Relaxed structures from a DFT study of Si on Ga's site in GaN (P63mc)

They can include metastable forms and reference structures, such as a clean host or a free molecule. Learned potentials proposed many of the starting structures, and made any amorphous part.

A periodic cell (Ga77N78Si, charge +1), relaxed in HSE06:
156
Lattice="11.1469 -2.7582 5.178 -1.5924 -8.2745 10.356 6.3697 -5.5163 -10.356" pbc="T T T"
N 7.962 -6.435 -8.4
Ga 6.368 -7.358 -7.768
N 6.37 -7.356 -5.814
N 12.74 -7.353 -5.817
N 9.554 -7.349 -5.819
N 4.786 -4.59 -5.799
Ga 6.371 -9.195 -5.178
Ga 4.78 -6.436 -5.18
Ga 7.959 -6.434 -5.182
Ga 11.146 -6.435 -5.179
N 6.374 -9.195 -3.224
N 9.549 -9.186 -3.229
N 12.737 -9.195 -3.227
N 15.918 -9.2 -3.224
N 4.791 -6.409 -3.224
N 7.948 -6.407 -3.225
N 11.143 -6.435 -3.226
N 3.186 -3.677 -3.226
N 6.369 -3.519 -3.174
Ga 4.78 -10.113 -2.588
Ga 7.967 -10.12 -2.591
Ga 11.143 -10.102 -2.59
Ga 14.325 -10.121 -2.59
Ga 6.371 -7.354 -2.586
Ga 12.737 -7.356 -2.59
Ga 15.923 -7.358 -2.587
Ga 9.547 -7.346 -2.59
Ga 4.768 -4.579 -2.58
Ga 7.971 -4.578 -2.581
N 6.371 -12.871 -0.635
N 4.777 -10.113 -0.635
N 7.964 -10.116 -0.638
N 11.146 -10.11 -0.637
N 14.333 -10.112 -0.636
N 3.185 -7.351 -0.637
N 6.369 -7.353 -0.635
N 9.552 -7.351 -0.637
N 12.74 -7.353 -0.637
N 4.778 -4.593 -0.637
N 7.964 -4.592 -0.638
N 11.152 -4.595 -0.635
N 3.189 -1.84 -0.638
Ga 4.774 -11.954 -0.004
Ga 7.958 -11.95 0.004
Ga 11.146 -11.943 0.004
Ga 14.335 -11.949 0
Ga 6.371 -9.195 -0.003
Ga 9.552 -9.191 0.001
Ga 12.739 -9.193 0
Ga 4.777 -6.439 0.004
Ga 7.96 -6.438 0.003
Ga 11.147 -6.436 0
Ga 14.329 -6.437 -0.002
Ga 3.179 -3.681 0.005
Ga 6.371 -3.683 -0.022
Ga 9.562 -3.68 0.004
Ga 1.59 -0.917 0.003
N 9.566 -14.716 1.925
N 3.181 -9.192 1.95
N 6.373 -3.663 1.925
N 4.774 -11.957 1.951
N 7.961 -11.953 1.959
N 11.147 -11.95 1.951
N 14.336 -11.946 1.952
N 6.37 -9.194 1.952
N 9.552 -9.193 1.957
N 12.741 -9.193 1.953
N 1.583 -6.437 1.957
N 4.774 -6.435 1.959
N 7.958 -6.433 1.955
N 11.149 -6.434 1.953
N 3.182 -3.678 1.953
N 9.565 -3.678 1.952
Ga 6.365 -12.87 2.592
Ga 9.557 -12.873 2.581
Ga 12.741 -12.87 2.581
Ga 4.775 -10.114 2.567
Ga 7.96 -10.111 2.592
Ga 11.147 -10.11 2.591
Ga 14.336 -10.104 2.589
Ga 3.179 -7.356 2.591
Ga 6.368 -7.357 2.592
Ga 9.554 -7.352 2.589
Ga 12.735 -7.357 2.59
Ga 1.588 -4.598 2.59
Ga 4.779 -4.592 2.581
Ga 7.965 -4.593 2.583
Ga 11.16 -4.597 2.59
Ga 3.187 -1.838 2.582
Ga 6.372 -1.836 2.591
N 14.327 -15.629 4.536
N 9.553 -12.873 4.535
N 12.739 -12.873 4.535
N 4.776 -10.113 4.523
N 11.142 -10.112 4.545
N 9.553 -7.354 4.543
N 12.739 -7.354 4.543
N 1.594 -4.6 4.544
N 4.779 -4.594 4.535
N 7.959 -4.598 4.537
N 11.15 -4.595 4.542
N 6.36 -12.862 4.557
N 1.604 -10.109 4.557
N 7.949 -10.109 4.557
N 3.186 -7.366 4.556
N 6.365 -7.366 4.557
Ga 12.74 -14.709 5.18
Ga 7.965 -11.955 5.173
Ga 11.147 -11.954 5.175
Ga 14.329 -11.951 5.172
Ga 4.776 -11.931 5.17
Ga 3.203 -9.203 5.17
Ga 6.35 -9.204 5.17
Ga 9.55 -9.191 5.177
Ga 12.736 -9.195 5.18
Ga 1.59 -6.438 5.176
Ga 4.775 -6.429 5.173
Ga 7.96 -6.437 5.174
Ga 11.145 -6.435 5.178
Ga 3.184 -3.674 5.172
Ga 6.37 -3.676 5.177
Ga 9.553 -3.677 5.175
N 12.739 -14.709 7.137
N 7.961 -11.952 7.128
N 11.145 -11.953 7.131
N 9.52 -9.197 7.132
N 1.609 -6.46 7.132
N 7.941 -6.46 7.131
N 4.773 -6.432 7.127
N 11.14 -6.44 7.132
N 3.321 -9.272 7.182
N 6.231 -9.271 7.181
Ga 9.559 -12.874 7.767
Ga 12.741 -12.869 7.769
Ga 1.605 -10.131 7.776
Si 4.777 -10.112 7.766
Ga 7.948 -10.131 7.774
Ga 11.134 -10.114 7.765
Ga 0.003 -7.356 7.771
Ga 3.204 -7.355 7.775
Ga 6.345 -7.354 7.774
Ga 9.548 -7.357 7.769
N 4.778 -10.112 9.553
N 7.958 -10.115 9.717
N 11.143 -10.113 9.719
N 3.188 -7.356 9.718
N 6.366 -7.354 9.716
N 9.553 -7.355 9.721
Ga 3.179 -9.19 10.334
Ga 6.376 -9.188 10.333
Ga 11.151 -11.95 10.356
Ga 9.556 -9.192 10.356
N 11.179 -11.954 12.311
N 6.362 -9.197 12.28
N 9.558 -9.196 12.308
Ga 7.961 -10.112 12.938

A periodic cell (Ga77N78Si, charge +1), relaxed in DD-r2SCAN (18.4% exact exchange):
156
Lattice="11.0986 -2.7462 5.1569 -1.5855 -8.2385 10.3138 6.342 -5.4924 -10.3138" pbc="T T T"
N 7.928 -6.407 -8.366
Ga 6.341 -7.326 -7.736
N 6.343 -7.324 -5.79
N 9.513 -7.318 -5.795
N 12.685 -7.322 -5.793
N 4.765 -4.571 -5.775
Ga 6.343 -9.156 -5.157
Ga 4.76 -6.408 -5.158
Ga 7.925 -6.407 -5.16
Ga 11.099 -6.408 -5.157
N 6.347 -9.156 -3.211
N 12.683 -9.156 -3.214
N 15.849 -9.16 -3.211
N 9.508 -9.147 -3.215
N 4.771 -6.382 -3.21
N 7.914 -6.38 -3.212
N 11.095 -6.408 -3.213
N 3.173 -3.662 -3.213
N 6.342 -3.506 -3.162
Ga 4.759 -10.069 -2.577
Ga 7.933 -10.076 -2.579
Ga 11.095 -10.059 -2.579
Ga 14.263 -10.078 -2.579
Ga 6.344 -7.323 -2.575
Ga 9.506 -7.315 -2.579
Ga 12.682 -7.324 -2.579
Ga 15.854 -7.327 -2.576
Ga 4.748 -4.56 -2.569
Ga 7.937 -4.559 -2.571
N 6.344 -12.816 -0.632
N 4.757 -10.07 -0.632
N 7.93 -10.072 -0.635
N 11.098 -10.067 -0.635
N 14.271 -10.068 -0.634
N 3.172 -7.319 -0.634
N 6.342 -7.322 -0.632
N 9.511 -7.32 -0.634
N 12.685 -7.322 -0.634
N 4.758 -4.573 -0.634
N 7.93 -4.572 -0.636
N 11.104 -4.576 -0.632
N 3.175 -1.832 -0.635
Ga 4.754 -11.902 -0.003
Ga 7.924 -11.898 0.004
Ga 11.098 -11.892 0.004
Ga 14.273 -11.897 0.001
Ga 6.344 -9.155 -0.002
Ga 9.511 -9.152 0.002
Ga 12.684 -9.153 0
Ga 4.756 -6.412 0.004
Ga 7.926 -6.41 0.003
Ga 11.099 -6.408 0
Ga 14.267 -6.41 -0.001
Ga 3.165 -3.665 0.005
Ga 6.344 -3.668 -0.02
Ga 9.521 -3.664 0.005
Ga 1.584 -0.913 0.004
N 9.525 -14.653 1.918
N 4.753 -11.905 1.944
N 11.1 -11.898 1.943
N 14.274 -11.895 1.944
N 3.168 -9.152 1.942
N 6.343 -9.154 1.945
N 9.511 -9.153 1.949
N 12.686 -9.153 1.945
N 1.577 -6.41 1.949
N 7.924 -6.406 1.948
N 11.101 -6.406 1.945
N 3.169 -3.662 1.945
N 9.524 -3.662 1.944
N 6.345 -3.648 1.918
N 7.927 -11.902 1.951
N 4.754 -6.407 1.951
Ga 6.338 -12.815 2.582
Ga 9.516 -12.818 2.572
Ga 12.686 -12.814 2.572
Ga 4.754 -10.07 2.558
Ga 7.926 -10.068 2.582
Ga 11.099 -10.067 2.581
Ga 14.274 -10.061 2.579
Ga 3.166 -7.325 2.581
Ga 6.34 -7.326 2.582
Ga 9.513 -7.32 2.579
Ga 12.68 -7.326 2.58
Ga 1.582 -4.578 2.58
Ga 4.759 -4.572 2.571
Ga 7.931 -4.573 2.573
Ga 11.111 -4.577 2.58
Ga 3.174 -1.83 2.572
Ga 6.345 -1.828 2.582
N 14.266 -15.561 4.518
N 6.333 -12.807 4.538
N 9.513 -12.818 4.517
N 12.684 -12.818 4.517
N 1.597 -10.065 4.538
N 4.756 -10.07 4.505
N 7.916 -10.066 4.539
N 11.094 -10.069 4.527
N 3.172 -7.334 4.538
N 6.338 -7.334 4.538
N 9.512 -7.322 4.524
N 12.684 -7.323 4.524
N 1.587 -4.58 4.525
N 4.759 -4.574 4.516
N 7.925 -4.578 4.519
N 11.102 -4.576 4.524
Ga 4.756 -11.881 5.15
Ga 3.189 -9.163 5.15
Ga 6.324 -9.164 5.149
Ga 12.685 -14.645 5.16
Ga 7.932 -11.903 5.153
Ga 11.1 -11.902 5.154
Ga 14.268 -11.899 5.152
Ga 9.51 -9.152 5.156
Ga 12.682 -9.155 5.159
Ga 1.584 -6.411 5.155
Ga 4.755 -6.401 5.152
Ga 7.927 -6.41 5.154
Ga 11.097 -6.408 5.157
Ga 3.171 -3.658 5.152
Ga 6.343 -3.661 5.156
Ga 9.512 -3.662 5.154
N 12.684 -14.646 7.108
N 7.927 -11.901 7.099
N 11.097 -11.901 7.102
N 9.48 -9.157 7.103
N 1.602 -6.432 7.103
N 4.753 -6.405 7.099
N 7.908 -6.432 7.102
N 11.092 -6.412 7.103
N 3.306 -9.231 7.152
N 6.206 -9.231 7.151
Ga 9.518 -12.819 7.736
Ga 12.686 -12.813 7.738
Ga 1.598 -10.086 7.745
Si 4.756 -10.069 7.735
Ga 7.915 -10.086 7.743
Ga 11.086 -10.07 7.734
Ga 0.003 -7.325 7.74
Ga 3.19 -7.323 7.744
Ga 6.319 -7.322 7.742
Ga 9.508 -7.325 7.738
N 4.757 -10.068 9.516
N 7.924 -10.071 9.677
N 11.095 -10.069 9.679
N 3.174 -7.324 9.679
N 6.339 -7.323 9.677
N 9.512 -7.324 9.681
Ga 11.103 -11.898 10.314
Ga 3.166 -9.15 10.294
Ga 9.515 -9.152 10.315
Ga 6.348 -9.149 10.293
N 6.335 -9.158 12.231
N 11.131 -11.903 12.261
N 9.517 -9.156 12.258
Ga 7.927 -10.069 12.887

A periodic cell (Ga77N78Si, charge +1), relaxed in r2SCAN:
156
Lattice="11.1433 -2.7573 5.1844 -1.5919 -8.2718 10.3687 6.3676 -5.5145 -10.3687" pbc="T T T"
N 7.96 -6.433 -8.411
Ga 6.366 -7.356 -7.776
N 6.368 -7.354 -5.822
N 12.736 -7.351 -5.825
N 9.552 -7.347 -5.827
N 4.784 -4.589 -5.807
Ga 6.369 -9.193 -5.183
Ga 4.779 -6.434 -5.185
Ga 7.957 -6.433 -5.187
Ga 11.143 -6.434 -5.183
N 6.373 -9.193 -3.229
N 9.547 -9.184 -3.234
N 12.734 -9.193 -3.232
N 15.913 -9.197 -3.229
N 4.79 -6.408 -3.228
N 7.946 -6.406 -3.23
N 11.14 -6.434 -3.231
N 3.186 -3.677 -3.231
N 6.368 -3.519 -3.179
Ga 4.778 -10.11 -2.59
Ga 7.965 -10.117 -2.592
Ga 11.139 -10.099 -2.591
Ga 14.321 -10.118 -2.592
Ga 6.369 -7.352 -2.588
Ga 12.734 -7.354 -2.592
Ga 15.918 -7.356 -2.588
Ga 9.545 -7.344 -2.591
Ga 4.768 -4.579 -2.582
Ga 7.969 -4.578 -2.583
N 6.369 -12.868 -0.636
N 4.776 -10.11 -0.637
N 7.962 -10.113 -0.639
N 11.143 -10.107 -0.639
N 14.329 -10.109 -0.638
N 6.368 -7.351 -0.636
N 12.736 -7.352 -0.638
N 3.184 -7.349 -0.638
N 9.549 -7.349 -0.638
N 4.777 -4.592 -0.638
N 7.962 -4.591 -0.64
N 11.149 -4.594 -0.637
N 3.188 -1.84 -0.639
Ga 4.773 -11.95 -0.002
Ga 7.956 -11.946 0.006
Ga 11.143 -11.94 0.005
Ga 14.331 -11.945 0.002
Ga 6.369 -9.192 -0.001
Ga 9.55 -9.189 0.003
Ga 12.736 -9.19 0.001
Ga 4.776 -6.438 0.005
Ga 7.958 -6.436 0.004
Ga 11.144 -6.434 0.001
Ga 14.324 -6.436 0
Ga 3.178 -3.68 0.007
Ga 6.369 -3.683 -0.019
Ga 9.559 -3.679 0.006
Ga 1.59 -0.917 0.005
N 9.563 -14.712 1.927
N 6.371 -3.663 1.928
N 4.772 -11.953 1.953
N 7.959 -11.95 1.96
N 11.144 -11.946 1.953
N 14.332 -11.942 1.954
N 3.181 -9.189 1.951
N 6.368 -9.191 1.954
N 9.55 -9.19 1.958
N 12.737 -9.19 1.954
N 1.583 -6.436 1.958
N 4.773 -6.433 1.96
N 7.955 -6.432 1.957
N 11.145 -6.432 1.954
N 3.181 -3.677 1.954
N 9.562 -3.677 1.954
Ga 6.364 -12.866 2.596
Ga 9.555 -12.869 2.586
Ga 12.737 -12.866 2.586
Ga 4.774 -10.111 2.572
Ga 7.958 -10.108 2.597
Ga 11.144 -10.107 2.596
Ga 14.332 -10.101 2.594
Ga 3.178 -7.354 2.596
Ga 6.366 -7.355 2.597
Ga 12.731 -7.355 2.595
Ga 9.551 -7.35 2.594
Ga 1.588 -4.597 2.595
Ga 4.778 -4.59 2.586
Ga 7.963 -4.592 2.587
Ga 11.157 -4.596 2.595
Ga 3.187 -1.838 2.587
Ga 6.37 -1.836 2.596
N 14.323 -15.624 4.541
N 9.551 -12.869 4.54
N 12.735 -12.869 4.539
N 4.775 -10.11 4.528
N 9.55 -7.352 4.547
N 12.735 -7.353 4.547
N 1.594 -4.599 4.549
N 4.778 -4.593 4.539
N 7.957 -4.597 4.542
N 11.147 -4.594 4.547
N 6.358 -12.859 4.561
N 1.604 -10.106 4.562
N 7.948 -10.106 4.562
N 11.139 -10.109 4.55
N 3.185 -7.363 4.561
N 6.364 -7.364 4.561
Ga 12.736 -14.704 5.188
Ga 7.963 -11.951 5.181
Ga 11.144 -11.95 5.182
Ga 4.775 -11.929 5.178
Ga 14.325 -11.947 5.18
Ga 3.201 -9.2 5.178
Ga 6.349 -9.201 5.178
Ga 9.548 -9.189 5.184
Ga 12.733 -9.192 5.188
Ga 1.59 -6.437 5.183
Ga 4.774 -6.427 5.181
Ga 7.959 -6.435 5.182
Ga 11.142 -6.434 5.186
Ga 3.184 -3.673 5.18
Ga 6.368 -3.675 5.185
Ga 9.55 -3.677 5.183
N 12.735 -14.705 7.144
N 7.959 -11.949 7.136
N 11.142 -11.95 7.139
N 9.518 -9.194 7.14
N 1.608 -6.458 7.139
N 7.94 -6.458 7.139
N 4.772 -6.431 7.135
N 11.137 -6.438 7.139
N 3.32 -9.269 7.189
N 6.23 -9.268 7.189
Ga 9.556 -12.871 7.778
Ga 12.737 -12.865 7.78
Ga 1.605 -10.127 7.787
Si 4.776 -10.109 7.777
Ga 7.947 -10.127 7.785
Ga 11.131 -10.111 7.776
Ga 0.003 -7.354 7.782
Ga 3.203 -7.352 7.786
Ga 6.345 -7.351 7.784
Ga 9.546 -7.355 7.781
N 4.776 -10.109 9.565
N 7.956 -10.112 9.728
N 11.14 -10.11 9.73
N 3.187 -7.353 9.73
N 6.365 -7.352 9.728
N 9.551 -7.353 9.732
Ga 3.178 -9.187 10.349
Ga 6.374 -9.186 10.348
Ga 11.148 -11.946 10.37
Ga 9.553 -9.189 10.371
N 11.176 -11.951 12.325
N 6.36 -9.195 12.295
N 9.555 -9.193 12.323
Ga 7.959 -10.109 12.956
